Relaxed structures from a DFT study of these cases:
- a 2-atom Mg cluster on Cu(111)
- a single Mg adatom on Cu(111)
- a 3-atom Mg cluster on Cu(111)
- a 4-atom Mg cluster on Cu(111)

They can include metastable forms and reference structures, such as a clean host or a free molecule. Learned potentials proposed many of the starting structures, and made any amorphous part.

A slab (Cu64Mg), relaxed in r2SCAN+rVV10 with the first 32 atoms held:
65
Lattice="10.0709 0 0 5.0354 8.7217 0 0 0 24.7" pbc="T T F"
Cu 1.259 0.727 2
Cu 3.777 0.727 2
Cu 6.294 0.727 2
Cu 8.812 0.727 2
Cu 2.518 2.907 2
Cu 5.035 2.907 2
Cu 7.553 2.907 2
Cu 10.071 2.907 2
Cu 3.777 5.088 2
Cu 6.294 5.088 2
Cu 8.812 5.088 2
Cu 11.33 5.088 2
Cu 5.035 7.268 2
Cu 7.553 7.268 2
Cu 10.071 7.268 2
Cu 12.589 7.268 2
Cu 2.518 1.454 4.056
Cu 5.035 1.454 4.056
Cu 7.553 1.454 4.056
Cu 10.071 1.454 4.056
Cu 3.777 3.634 4.056
Cu 6.294 3.634 4.056
Cu 8.812 3.634 4.056
Cu 11.33 3.634 4.056
Cu 5.035 5.814 4.056
Cu 7.553 5.814 4.056
Cu 10.071 5.814 4.056
Cu 12.589 5.814 4.056
Cu 6.294 7.995 4.056
Cu 8.812 7.995 4.056
Cu 11.33 7.995 4.056
Cu 13.848 7.995 4.056
Cu 0.003 0.005 6.097
Cu 2.528 0.005 6.097
Cu 5.041 0.004 6.074
Cu 7.56 0.004 6.074
Cu 1.266 2.184 6.092
Cu 3.784 2.181 6.097
Cu 6.301 2.188 6.08
Cu 8.818 2.181 6.097
Cu 2.522 4.367 6.097
Cu 5.041 4.364 6.088
Cu 7.56 4.364 6.087
Cu 10.08 4.368 6.097
Cu 3.786 6.543 6.08
Cu 6.3 6.546 6.087
Cu 8.815 6.543 6.079
Cu 11.336 6.545 6.074
Cu 1.269 0.735 8.121
Cu 3.795 0.728 8.145
Cu 8.815 0.728 8.145
Cu 6.305 0.754 8.091
Cu 2.527 2.912 8.122
Cu 5.045 2.917 8.122
Cu 7.564 2.917 8.121
Cu 10.083 2.912 8.121
Cu 3.791 5.091 8.12
Cu 6.304 5.093 8.117
Cu 8.818 5.091 8.12
Cu 11.341 5.104 8.146
Cu 5.049 7.272 8.121
Cu 7.559 7.272 8.121
Cu 10.06 7.262 8.089
Cu 12.617 7.263 8.092
Mg 11.335 7.995 10.167

A slab (Cu64Mg), relaxed in r2SCAN+rVV10 with the first 32 atoms held:
65
Lattice="10.0709 0 0 5.0354 8.7217 0 0 0 24.7" pbc="T T F"
Cu 1.259 0.727 2
Cu 3.777 0.727 2
Cu 6.294 0.727 2
Cu 8.812 0.727 2
Cu 2.518 2.907 2
Cu 5.035 2.907 2
Cu 7.553 2.907 2
Cu 10.071 2.907 2
Cu 3.777 5.088 2
Cu 6.294 5.088 2
Cu 8.812 5.088 2
Cu 11.33 5.088 2
Cu 5.035 7.268 2
Cu 7.553 7.268 2
Cu 10.071 7.268 2
Cu 12.589 7.268 2
Cu 2.518 1.454 4.056
Cu 5.035 1.454 4.056
Cu 7.553 1.454 4.056
Cu 10.071 1.454 4.056
Cu 3.777 3.634 4.056
Cu 6.294 3.634 4.056
Cu 8.812 3.634 4.056
Cu 11.33 3.634 4.056
Cu 5.035 5.814 4.056
Cu 7.553 5.814 4.056
Cu 10.071 5.814 4.056
Cu 12.589 5.814 4.056
Cu 6.294 7.995 4.056
Cu 8.812 7.995 4.056
Cu 11.33 7.995 4.056
Cu 13.848 7.995 4.056
Cu 0.013 0.011 6.082
Cu 2.532 0.007 6.089
Cu 5.053 0.007 6.089
Cu 7.573 0.01 6.084
Cu 1.274 2.189 6.088
Cu 3.793 2.191 6.09
Cu 6.311 2.189 6.089
Cu 8.828 2.187 6.092
Cu 2.529 4.37 6.082
Cu 5.056 4.371 6.083
Cu 7.567 4.371 6.093
Cu 10.088 4.37 6.092
Cu 3.792 6.549 6.059
Cu 6.311 6.545 6.082
Cu 8.828 6.549 6.088
Cu 11.346 6.545 6.084
Cu 1.278 0.74 8.119
Cu 3.793 0.735 8.116
Cu 6.309 0.739 8.119
Cu 8.829 0.726 8.14
Cu 2.532 2.911 8.119
Cu 5.054 2.912 8.119
Cu 7.571 2.917 8.118
Cu 10.086 2.917 8.118
Cu 3.792 5.072 8.088
Cu 6.301 5.103 8.142
Cu 8.828 5.095 8.118
Cu 11.354 5.101 8.14
Cu 5.073 7.29 8.087
Cu 7.574 7.277 8.119
Cu 10.083 7.277 8.119
Cu 12.586 7.287 8.094
Mg 3.817 6.537 10.162

A slab (Cu64Mg), relaxed in RPBE with the first 32 atoms held:
65
Lattice="10.3891 0 0 5.1946 8.9972 0 0 0 25.4805" pbc="T T F"
Cu 1.299 0.75 2.063
Cu 3.896 0.75 2.063
Cu 6.493 0.75 2.063
Cu 9.091 0.75 2.063
Cu 2.598 2.999 2.063
Cu 5.194 2.999 2.063
Cu 7.792 2.999 2.063
Cu 10.389 2.999 2.063
Cu 3.896 5.249 2.063
Cu 6.493 5.249 2.063
Cu 9.091 5.249 2.063
Cu 11.688 5.249 2.063
Cu 5.194 7.498 2.063
Cu 7.792 7.498 2.063
Cu 10.389 7.498 2.063
Cu 12.987 7.498 2.063
Cu 2.598 1.5 4.184
Cu 5.194 1.5 4.184
Cu 7.792 1.5 4.184
Cu 10.389 1.5 4.184
Cu 3.896 3.749 4.184
Cu 6.493 3.749 4.184
Cu 9.091 3.749 4.184
Cu 11.688 3.749 4.184
Cu 5.194 5.998 4.184
Cu 7.792 5.998 4.184
Cu 10.389 5.998 4.184
Cu 12.987 5.998 4.184
Cu 6.493 8.248 4.184
Cu 9.091 8.248 4.184
Cu 11.688 8.248 4.184
Cu 14.286 8.248 4.184
Cu 0.004 0.005 6.283
Cu 2.608 0.005 6.283
Cu 5.201 0.004 6.26
Cu 7.799 0.004 6.26
Cu 3.904 2.25 6.283
Cu 9.096 2.25 6.283
Cu 1.306 2.253 6.279
Cu 6.5 2.257 6.266
Cu 2.602 4.505 6.283
Cu 5.2 4.502 6.274
Cu 7.799 4.502 6.274
Cu 10.399 4.506 6.283
Cu 9.093 6.75 6.265
Cu 3.906 6.75 6.266
Cu 6.499 6.753 6.274
Cu 11.694 6.751 6.259
Cu 6.504 0.778 8.339
Cu 10.378 7.492 8.337
Cu 13.016 7.493 8.339
Cu 1.31 0.758 8.37
Cu 3.915 0.751 8.395
Cu 9.094 0.751 8.394
Cu 2.607 3.004 8.37
Cu 5.205 3.009 8.37
Cu 7.803 3.009 8.37
Cu 10.402 3.005 8.37
Cu 3.91 5.252 8.369
Cu 6.503 5.254 8.365
Cu 9.097 5.252 8.369
Cu 11.699 5.265 8.395
Cu 5.208 7.502 8.369
Cu 7.798 7.502 8.369
Mg 11.693 8.248 10.48

A slab (Cu64Mg), relaxed in PBEsol with the first 32 atoms held:
65
Lattice="10.08 0 0 5.04 8.7295 0 0 0 24.7222" pbc="T T F"
Cu 1.26 0.728 2.002
Cu 3.78 0.728 2.002
Cu 6.3 0.728 2.002
Cu 8.82 0.728 2.002
Cu 2.52 2.91 2.002
Cu 5.04 2.91 2.002
Cu 7.56 2.91 2.002
Cu 10.08 2.91 2.002
Cu 3.78 5.093 2.002
Cu 6.3 5.093 2.002
Cu 8.82 5.093 2.002
Cu 11.34 5.093 2.002
Cu 5.04 7.275 2.002
Cu 7.56 7.275 2.002
Cu 10.08 7.275 2.002
Cu 12.6 7.275 2.002
Cu 2.52 1.455 4.06
Cu 5.04 1.455 4.06
Cu 7.56 1.455 4.06
Cu 10.08 1.455 4.06
Cu 3.78 3.637 4.06
Cu 6.3 3.637 4.06
Cu 8.82 3.637 4.06
Cu 11.34 3.637 4.06
Cu 5.04 5.819 4.06
Cu 7.56 5.819 4.06
Cu 10.08 5.819 4.06
Cu 12.6 5.819 4.06
Cu 6.3 8.002 4.06
Cu 8.82 8.002 4.06
Cu 11.34 8.002 4.06
Cu 13.861 8.002 4.06
Cu 0.003 0.005 6.102
Cu 2.53 0.005 6.102
Cu 5.046 0.004 6.079
Cu 7.567 0.004 6.079
Cu 1.267 2.186 6.097
Cu 3.788 2.183 6.102
Cu 6.306 2.19 6.085
Cu 8.826 2.183 6.102
Cu 2.524 4.371 6.102
Cu 5.046 4.368 6.093
Cu 7.567 4.368 6.092
Cu 10.089 4.372 6.102
Cu 3.789 6.549 6.085
Cu 8.822 6.549 6.084
Cu 6.306 6.552 6.092
Cu 11.346 6.55 6.078
Cu 1.271 0.735 8.127
Cu 6.31 0.754 8.098
Cu 2.529 2.915 8.128
Cu 5.05 2.919 8.128
Cu 7.571 2.92 8.127
Cu 10.092 2.915 8.127
Cu 3.794 5.096 8.127
Cu 6.31 5.098 8.123
Cu 8.826 5.095 8.126
Cu 5.053 7.279 8.127
Cu 7.565 7.278 8.127
Cu 10.069 7.269 8.095
Cu 12.628 7.27 8.098
Cu 3.799 0.728 8.152
Cu 8.823 0.729 8.151
Cu 11.351 5.109 8.152
Mg 11.345 8.003 10.175

A slab (Cu64Mg2), relaxed in r2SCAN+rVV10 with the first 32 atoms held:
66
Lattice="10.0709 0 0 5.0354 8.7217 0 0 0 24.7" pbc="T T F"
Cu 1.259 0.727 2
Cu 3.777 0.727 2
Cu 6.294 0.727 2
Cu 8.812 0.727 2
Cu 2.518 2.907 2
Cu 5.035 2.907 2
Cu 7.553 2.907 2
Cu 10.071 2.907 2
Cu 3.777 5.088 2
Cu 6.294 5.088 2
Cu 8.812 5.088 2
Cu 11.33 5.088 2
Cu 5.035 7.268 2
Cu 7.553 7.268 2
Cu 10.071 7.268 2
Cu 12.589 7.268 2
Cu 2.518 1.454 4.056
Cu 5.035 1.454 4.056
Cu 7.553 1.454 4.056
Cu 10.071 1.454 4.056
Cu 3.777 3.634 4.056
Cu 6.294 3.634 4.056
Cu 8.812 3.634 4.056
Cu 11.33 3.634 4.056
Cu 5.035 5.814 4.056
Cu 7.553 5.814 4.056
Cu 10.071 5.814 4.056
Cu 12.589 5.814 4.056
Cu 6.294 7.995 4.056
Cu 8.812 7.995 4.056
Cu 11.33 7.995 4.056
Cu 13.848 7.995 4.056
Cu 0.011 0.004 6.088
Cu 2.524 0.008 6.096
Cu 5.048 0.008 6.098
Cu 7.555 0.005 6.08
Cu 3.787 2.182 6.08
Cu 6.299 2.18 6.079
Cu 8.822 2.186 6.071
Cu 11.331 2.185 6.095
Cu 2.527 4.366 6.069
Cu 5.037 4.365 6.103
Cu 7.562 4.37 6.088
Cu 10.075 4.36 6.094
Cu 3.781 6.541 6.102
Cu 6.303 6.546 6.092
Cu 8.822 6.543 6.096
Cu 11.336 6.55 6.078
Cu 3.793 0.732 8.12
Cu 8.816 0.704 8.088
Cu 2.558 2.908 8.089
Cu 5.048 2.911 8.127
Cu 7.535 2.923 8.086
Cu 10.082 2.914 8.148
Cu 6.301 5.099 8.12
Cu 11.351 5.124 8.087
Cu 5.049 7.269 8.12
Cu 7.565 7.275 8.12
Cu 10.083 7.282 8.12
Cu 12.597 7.278 8.126
Cu 1.268 0.736 8.152
Cu 6.322 0.744 8.155
Cu 3.773 5.087 8.16
Cu 8.826 5.091 8.154
Mg 8.689 2.115 10.216
Mg 11.462 3.724 10.218

A slab (Cu64Mg2), relaxed in r2SCAN+rVV10 with the first 32 atoms held:
66
Lattice="10.0709 0 0 5.0354 8.7217 0 0 0 24.7" pbc="T T F"
Cu 1.259 0.727 2
Cu 3.777 0.727 2
Cu 6.294 0.727 2
Cu 8.812 0.727 2
Cu 2.518 2.907 2
Cu 5.035 2.907 2
Cu 7.553 2.907 2
Cu 10.071 2.907 2
Cu 3.777 5.088 2
Cu 6.294 5.088 2
Cu 8.812 5.088 2
Cu 11.33 5.088 2
Cu 5.035 7.268 2
Cu 7.553 7.268 2
Cu 10.071 7.268 2
Cu 12.589 7.268 2
Cu 2.518 1.454 4.056
Cu 5.035 1.454 4.056
Cu 7.553 1.454 4.056
Cu 10.071 1.454 4.056
Cu 3.777 3.634 4.056
Cu 6.294 3.634 4.056
Cu 8.812 3.634 4.056
Cu 11.33 3.634 4.056
Cu 5.035 5.814 4.056
Cu 7.553 5.814 4.056
Cu 10.071 5.814 4.056
Cu 12.589 5.814 4.056
Cu 6.294 7.995 4.056
Cu 8.812 7.995 4.056
Cu 11.33 7.995 4.056
Cu 13.848 7.995 4.056
Cu 2.518 0.006 6.071
Cu 5.037 0 6.115
Cu 7.546 0.006 6.103
Cu 1.259 2.179 6.086
Cu 3.771 2.176 6.07
Cu 6.294 2.175 6.068
Cu 8.817 2.176 6.08
Cu 2.524 4.363 6.092
Cu 5.042 4.366 6.087
Cu 7.547 4.364 6.096
Cu 10.075 4.359 6.083
Cu 6.293 6.532 6.087
Cu 8.817 6.543 6.07
Cu 11.323 6.544 6.102
Cu 13.847 6.543 6.101
Cu 5.037 8.714 6.093
Cu 1.257 0.73 8.118
Cu 3.769 0.731 8.134
Cu 8.816 0.719 8.125
Cu 2.512 2.906 8.117
Cu 5.002 2.887 8.064
Cu 7.575 2.883 8.092
Cu 10.078 2.902 8.115
Cu 3.781 5.082 8.138
Cu 8.837 5.083 8.103
Cu 11.335 5.088 8.123
Cu 5.045 7.263 8.142
Cu 7.554 7.304 8.065
Cu 12.583 7.271 8.12
Cu 6.292 0.746 8.172
Cu 6.296 5.08 8.183
Cu 10.055 7.262 8.168
Mg 6.197 3.303 10.226
Mg 7.721 6.062 10.23

A slab (Cu64Mg2), relaxed in RPBE with the first 32 atoms held:
66
Lattice="10.3891 0 0 5.1946 8.9972 0 0 0 25.4805" pbc="T T F"
Cu 1.299 0.75 2.063
Cu 3.896 0.75 2.063
Cu 6.493 0.75 2.063
Cu 9.091 0.75 2.063
Cu 2.598 2.999 2.063
Cu 5.194 2.999 2.063
Cu 7.792 2.999 2.063
Cu 10.389 2.999 2.063
Cu 3.896 5.249 2.063
Cu 6.493 5.249 2.063
Cu 9.091 5.249 2.063
Cu 11.688 5.249 2.063
Cu 5.194 7.498 2.063
Cu 7.792 7.498 2.063
Cu 10.389 7.498 2.063
Cu 12.987 7.498 2.063
Cu 2.598 1.5 4.184
Cu 5.194 1.5 4.184
Cu 7.792 1.5 4.184
Cu 10.389 1.5 4.184
Cu 3.896 3.749 4.184
Cu 6.493 3.749 4.184
Cu 9.091 3.749 4.184
Cu 11.688 3.749 4.184
Cu 5.194 5.998 4.184
Cu 7.792 5.998 4.184
Cu 10.389 5.998 4.184
Cu 12.987 5.998 4.184
Cu 6.493 8.248 4.184
Cu 9.091 8.248 4.184
Cu 11.688 8.248 4.184
Cu 14.286 8.248 4.184
Cu 0 0.001 6.276
Cu 2.595 0.003 6.278
Cu 5.2 0.003 6.28
Cu 7.788 0.003 6.266
Cu 3.895 2.248 6.266
Cu 6.494 2.245 6.266
Cu 11.683 2.249 6.277
Cu 9.092 2.25 6.254
Cu 2.599 4.499 6.255
Cu 5.188 4.498 6.285
Cu 7.793 4.498 6.276
Cu 10.386 4.495 6.277
Cu 3.893 6.743 6.285
Cu 6.493 6.748 6.275
Cu 9.092 6.745 6.279
Cu 11.687 6.747 6.266
Cu 9.08 0.727 8.348
Cu 2.625 2.999 8.346
Cu 7.767 3.001 8.348
Cu 11.701 5.273 8.345
Cu 3.9 0.748 8.362
Cu 1.296 0.754 8.398
Cu 6.507 0.758 8.399
Cu 5.195 2.996 8.366
Cu 10.392 3 8.377
Cu 3.883 5.241 8.404
Cu 9.093 5.243 8.398
Cu 6.49 5.252 8.363
Cu 5.196 7.493 8.363
Cu 7.792 7.498 8.361
Cu 10.389 7.502 8.362
Cu 12.984 7.499 8.366
Mg 9.03 2.216 10.538
Mg 11.762 3.795 10.536

A slab (Cu64Mg2), relaxed in PBEsol with the first 32 atoms held:
66
Lattice="10.08 0 0 5.04 8.7295 0 0 0 24.7222" pbc="T T F"
Cu 1.26 0.728 2.002
Cu 3.78 0.728 2.002
Cu 6.3 0.728 2.002
Cu 8.82 0.728 2.002
Cu 2.52 2.91 2.002
Cu 5.04 2.91 2.002
Cu 7.56 2.91 2.002
Cu 10.08 2.91 2.002
Cu 3.78 5.093 2.002
Cu 6.3 5.093 2.002
Cu 8.82 5.093 2.002
Cu 11.34 5.093 2.002
Cu 5.04 7.275 2.002
Cu 7.56 7.275 2.002
Cu 10.08 7.275 2.002
Cu 12.6 7.275 2.002
Cu 2.52 1.455 4.06
Cu 5.04 1.455 4.06
Cu 7.56 1.455 4.06
Cu 10.08 1.455 4.06
Cu 3.78 3.637 4.06
Cu 6.3 3.637 4.06
Cu 8.82 3.637 4.06
Cu 11.34 3.637 4.06
Cu 5.04 5.819 4.06
Cu 7.56 5.819 4.06
Cu 10.08 5.819 4.06
Cu 12.6 5.819 4.06
Cu 6.3 8.002 4.06
Cu 8.82 8.002 4.06
Cu 11.34 8.002 4.06
Cu 13.861 8.002 4.06
Cu 0.011 0.004 6.093
Cu 2.527 0.008 6.101
Cu 5.053 0.008 6.103
Cu 7.562 0.005 6.085
Cu 3.79 2.184 6.085
Cu 6.305 2.183 6.084
Cu 8.83 2.188 6.076
Cu 11.341 2.187 6.1
Cu 2.529 4.37 6.074
Cu 5.042 4.369 6.108
Cu 7.569 4.373 6.093
Cu 10.084 4.364 6.099
Cu 3.784 6.547 6.107
Cu 8.83 6.549 6.101
Cu 6.309 6.552 6.097
Cu 11.347 6.556 6.083
Cu 3.797 0.732 8.127
Cu 8.824 0.705 8.094
Cu 2.561 2.911 8.095
Cu 5.052 2.914 8.133
Cu 7.542 2.925 8.092
Cu 6.307 5.104 8.126
Cu 11.362 5.129 8.093
Cu 5.053 7.275 8.126
Cu 7.572 7.282 8.126
Cu 10.092 7.289 8.126
Cu 12.609 7.284 8.132
Cu 1.269 0.736 8.158
Cu 6.328 0.745 8.161
Cu 10.092 2.916 8.155
Cu 3.776 5.091 8.166
Cu 8.834 5.096 8.16
Mg 8.697 2.117 10.224
Mg 11.472 3.727 10.226

A slab (Cu64Mg3), relaxed in r2SCAN+rVV10 with the first 32 atoms held:
67
Lattice="10.0709 0 0 5.0354 8.7217 0 0 0 24.7" pbc="T T F"
Cu 1.259 0.727 2
Cu 3.777 0.727 2
Cu 6.294 0.727 2
Cu 8.812 0.727 2
Cu 2.518 2.907 2
Cu 5.035 2.907 2
Cu 7.553 2.907 2
Cu 10.071 2.907 2
Cu 3.777 5.088 2
Cu 6.294 5.088 2
Cu 8.812 5.088 2
Cu 11.33 5.088 2
Cu 5.035 7.268 2
Cu 7.553 7.268 2
Cu 10.071 7.268 2
Cu 12.589 7.268 2
Cu 2.518 1.454 4.056
Cu 5.035 1.454 4.056
Cu 7.553 1.454 4.056
Cu 10.071 1.454 4.056
Cu 3.777 3.634 4.056
Cu 6.294 3.634 4.056
Cu 8.812 3.634 4.056
Cu 11.33 3.634 4.056
Cu 5.035 5.814 4.056
Cu 7.553 5.814 4.056
Cu 10.071 5.814 4.056
Cu 12.589 5.814 4.056
Cu 6.294 7.995 4.056
Cu 8.812 7.995 4.056
Cu 11.33 7.995 4.056
Cu 13.848 7.995 4.056
Cu 1.26 2.179 6.108
Cu 3.775 2.186 6.109
Cu 6.292 2.179 6.107
Cu 8.811 2.188 6.07
Cu 2.521 4.358 6.072
Cu 5.031 4.356 6.071
Cu 7.559 4.357 6.07
Cu 10.065 4.357 6.071
Cu 6.293 6.546 6.071
Cu 8.811 6.543 6.107
Cu 11.327 6.546 6.072
Cu 13.846 6.541 6.126
Cu 5.04 8.72 6.071
Cu 7.546 8.718 6.11
Cu 10.075 8.718 6.109
Cu 12.583 8.718 6.072
Cu 3.775 0.726 8.121
Cu 8.811 0.766 8.053
Cu 7.557 2.909 8.13
Cu 10.067 2.91 8.13
Cu 3.783 5.054 8.144
Cu 6.327 5.067 8.054
Cu 8.812 5.083 8.129
Cu 11.298 5.07 8.057
Cu 5.06 7.288 8.14
Cu 12.558 7.281 8.145
Cu 1.247 0.727 8.159
Cu 6.305 0.726 8.157
Cu 2.511 2.918 8.158
Cu 5.041 2.914 8.156
Cu 7.545 7.256 8.159
Cu 10.075 7.259 8.157
Mg 12.326 5.628 10.265
Mg 5.346 5.682 10.265
Mg 13.839 8.332 10.263

A slab (Cu64Mg3), relaxed in r2SCAN+rVV10 with the first 32 atoms held:
67
Lattice="10.0709 0 0 5.0354 8.7217 0 0 0 24.7" pbc="T T F"
Cu 1.259 0.727 2
Cu 3.777 0.727 2
Cu 6.294 0.727 2
Cu 8.812 0.727 2
Cu 2.518 2.907 2
Cu 5.035 2.907 2
Cu 7.553 2.907 2
Cu 10.071 2.907 2
Cu 3.777 5.088 2
Cu 6.294 5.088 2
Cu 8.812 5.088 2
Cu 11.33 5.088 2
Cu 5.035 7.268 2
Cu 7.553 7.268 2
Cu 10.071 7.268 2
Cu 12.589 7.268 2
Cu 2.518 1.454 4.056
Cu 5.035 1.454 4.056
Cu 7.553 1.454 4.056
Cu 10.071 1.454 4.056
Cu 3.777 3.634 4.056
Cu 6.294 3.634 4.056
Cu 8.812 3.634 4.056
Cu 11.33 3.634 4.056
Cu 5.035 5.814 4.056
Cu 7.553 5.814 4.056
Cu 10.071 5.814 4.056
Cu 12.589 5.814 4.056
Cu 6.294 7.995 4.056
Cu 8.812 7.995 4.056
Cu 11.33 7.995 4.056
Cu 13.848 7.995 4.056
Cu 0.012 0.002 6.076
Cu 2.541 0.005 6.084
Cu 5.044 0.004 6.083
Cu 7.572 0.002 6.076
Cu 1.279 2.196 6.077
Cu 3.792 2.192 6.091
Cu 6.306 2.195 6.077
Cu 8.828 2.189 6.103
Cu 2.532 4.368 6.11
Cu 5.053 4.369 6.111
Cu 7.561 4.369 6.076
Cu 10.094 4.369 6.077
Cu 6.307 6.548 6.091
Cu 11.348 6.548 6.091
Cu 3.792 6.552 6.111
Cu 8.828 6.558 6.084
Cu 8.829 0.734 8.133
Cu 1.24 0.756 8.058
Cu 3.797 0.762 8.142
Cu 6.347 0.757 8.058
Cu 7.569 2.917 8.133
Cu 10.09 2.917 8.133
Cu 3.793 5.096 8.125
Cu 8.828 5.055 8.058
Cu 7.545 7.266 8.142
Cu 10.11 7.262 8.142
Cu 2.529 2.904 8.155
Cu 5.059 2.907 8.153
Cu 6.324 5.098 8.154
Cu 11.335 5.096 8.154
Cu 5.057 7.287 8.152
Cu 12.598 7.288 8.155
Mg 2.26 0.195 10.263
Mg 5.356 0.159 10.264
Mg 8.813 6.217 10.263

A slab (Cu64Mg3, net moment 0.2 μB), relaxed in r2SCAN+rVV10 with the first 32 atoms held:
67
Lattice="10.0709 0 0 5.0354 8.7217 0 0 0 24.7" pbc="T T F"
Cu 1.259 0.727 2
Cu 3.777 0.727 2
Cu 6.294 0.727 2
Cu 8.812 0.727 2
Cu 2.518 2.907 2
Cu 5.035 2.907 2
Cu 7.553 2.907 2
Cu 10.071 2.907 2
Cu 3.777 5.088 2
Cu 6.294 5.088 2
Cu 8.812 5.088 2
Cu 11.33 5.088 2
Cu 5.035 7.268 2
Cu 7.553 7.268 2
Cu 10.071 7.268 2
Cu 12.589 7.268 2
Cu 2.518 1.454 4.056
Cu 5.035 1.454 4.056
Cu 7.553 1.454 4.056
Cu 10.071 1.454 4.056
Cu 3.777 3.634 4.056
Cu 6.294 3.634 4.056
Cu 8.812 3.634 4.056
Cu 11.33 3.634 4.056
Cu 5.035 5.814 4.056
Cu 7.553 5.814 4.056
Cu 10.071 5.814 4.056
Cu 12.589 5.814 4.056
Cu 6.294 7.995 4.056
Cu 8.812 7.995 4.056
Cu 11.33 7.995 4.056
Cu 13.848 7.995 4.056
Cu 0.013 0.004 6.095
Cu 2.532 0.007 6.091
Cu 5.051 0.004 6.095
Cu 7.567 0.011 6.079
Cu 1.275 2.19 6.096
Cu 3.788 2.191 6.096
Cu 6.307 2.187 6.087
Cu 8.827 2.187 6.087
Cu 2.531 4.366 6.07
Cu 5.052 4.367 6.079
Cu 7.567 4.369 6.087
Cu 10.081 4.366 6.079
Cu 3.792 6.549 6.07
Cu 6.305 6.549 6.095
Cu 8.829 6.549 6.095
Cu 11.342 6.549 6.07
Cu 1.275 0.734 8.121
Cu 3.79 0.734 8.121
Cu 6.309 0.737 8.12
Cu 8.826 0.737 8.121
Cu 2.532 2.926 8.144
Cu 5.053 2.914 8.121
Cu 7.568 2.915 8.117
Cu 10.083 2.913 8.121
Cu 3.805 5.087 8.087
Cu 6.311 5.094 8.121
Cu 8.824 5.094 8.121
Cu 11.331 5.087 8.087
Cu 5.04 7.27 8.143
Cu 7.568 7.277 8.121
Cu 10.095 7.27 8.143
Cu 12.603 7.291 8.087
Mg 12.604 5.819 10.204
Mg 12.542 5.953 13.194
Mg 12.447 6.14 16.428

A slab (Cu64Mg3, net moment 0.2 μB), relaxed in r2SCAN+rVV10 with the first 32 atoms held:
67
Lattice="10.0709 0 0 5.0354 8.7217 0 0 0 24.7" pbc="T T F"
Cu 1.259 0.727 2
Cu 3.777 0.727 2
Cu 6.294 0.727 2
Cu 8.812 0.727 2
Cu 2.518 2.907 2
Cu 5.035 2.907 2
Cu 7.553 2.907 2
Cu 10.071 2.907 2
Cu 3.777 5.088 2
Cu 6.294 5.088 2
Cu 8.812 5.088 2
Cu 11.33 5.088 2
Cu 5.035 7.268 2
Cu 7.553 7.268 2
Cu 10.071 7.268 2
Cu 12.589 7.268 2
Cu 2.518 1.454 4.056
Cu 5.035 1.454 4.056
Cu 7.553 1.454 4.056
Cu 10.071 1.454 4.056
Cu 3.777 3.634 4.056
Cu 6.294 3.634 4.056
Cu 8.812 3.634 4.056
Cu 11.33 3.634 4.056
Cu 5.035 5.814 4.056
Cu 7.553 5.814 4.056
Cu 10.071 5.814 4.056
Cu 12.589 5.814 4.056
Cu 6.294 7.995 4.056
Cu 8.812 7.995 4.056
Cu 11.33 7.995 4.056
Cu 13.848 7.995 4.056
Cu 0.011 0.01 6.082
Cu 2.53 0.007 6.09
Cu 5.051 0.007 6.091
Cu 7.57 0.011 6.082
Cu 1.272 2.188 6.09
Cu 3.791 2.19 6.091
Cu 6.309 2.188 6.09
Cu 8.826 2.186 6.093
Cu 2.528 4.369 6.082
Cu 5.054 4.369 6.082
Cu 7.566 4.37 6.093
Cu 10.087 4.369 6.093
Cu 3.79 6.548 6.055
Cu 6.309 6.545 6.082
Cu 8.826 6.548 6.09
Cu 11.343 6.545 6.083
Cu 1.275 0.737 8.121
Cu 3.791 0.735 8.12
Cu 6.308 0.737 8.121
Cu 8.827 0.725 8.141
Cu 2.531 2.913 8.121
Cu 5.051 2.913 8.121
Cu 7.569 2.916 8.121
Cu 10.085 2.916 8.121
Cu 3.791 5.079 8.087
Cu 6.3 5.101 8.141
Cu 8.827 5.095 8.121
Cu 11.354 5.101 8.142
Cu 5.063 7.284 8.088
Cu 7.57 7.276 8.121
Cu 10.083 7.276 8.121
Cu 12.59 7.284 8.088
Mg 3.79 6.542 10.205
Mg 3.855 6.511 13.199
Mg 3.948 6.465 16.442

A slab (Cu64Mg3), relaxed in RPBE with the first 32 atoms held:
67
Lattice="10.3891 0 0 5.1946 8.9972 0 0 0 25.4805" pbc="T T F"
Cu 1.299 0.75 2.063
Cu 3.896 0.75 2.063
Cu 6.493 0.75 2.063
Cu 9.091 0.75 2.063
Cu 2.598 2.999 2.063
Cu 5.194 2.999 2.063
Cu 7.792 2.999 2.063
Cu 10.389 2.999 2.063
Cu 3.896 5.249 2.063
Cu 6.493 5.249 2.063
Cu 9.091 5.249 2.063
Cu 11.688 5.249 2.063
Cu 5.194 7.498 2.063
Cu 7.792 7.498 2.063
Cu 10.389 7.498 2.063
Cu 12.987 7.498 2.063
Cu 2.598 1.5 4.184
Cu 5.194 1.5 4.184
Cu 7.792 1.5 4.184
Cu 10.389 1.5 4.184
Cu 3.896 3.749 4.184
Cu 6.493 3.749 4.184
Cu 9.091 3.749 4.184
Cu 11.688 3.749 4.184
Cu 5.194 5.998 4.184
Cu 7.792 5.998 4.184
Cu 10.389 5.998 4.184
Cu 12.987 5.998 4.184
Cu 6.493 8.248 4.184
Cu 9.091 8.248 4.184
Cu 11.688 8.248 4.184
Cu 14.286 8.248 4.184
Cu 1.301 2.249 6.292
Cu 6.492 2.248 6.291
Cu 3.896 2.257 6.295
Cu 9.091 2.252 6.258
Cu 2.602 4.497 6.259
Cu 5.191 4.497 6.259
Cu 7.795 4.497 6.258
Cu 10.388 4.498 6.259
Cu 3.896 6.748 6.308
Cu 6.493 6.753 6.259
Cu 9.09 6.75 6.291
Cu 11.688 6.752 6.259
Cu 5.199 8.996 6.259
Cu 7.786 8.994 6.295
Cu 10.396 8.994 6.294
Cu 12.983 8.995 6.259
Cu 9.09 0.786 8.315
Cu 6.524 5.23 8.314
Cu 11.658 5.232 8.317
Cu 3.896 0.75 8.365
Cu 6.505 0.75 8.405
Cu 1.288 0.752 8.404
Cu 2.592 3.01 8.406
Cu 5.202 3.007 8.402
Cu 7.796 3.001 8.372
Cu 10.386 3.002 8.373
Cu 3.9 5.215 8.386
Cu 9.09 5.244 8.373
Cu 5.223 7.518 8.385
Cu 7.785 7.487 8.406
Cu 10.392 7.488 8.402
Cu 12.956 7.513 8.386
Mg 12.747 5.835 10.571
Mg 5.469 5.872 10.571
Mg 14.273 8.547 10.571
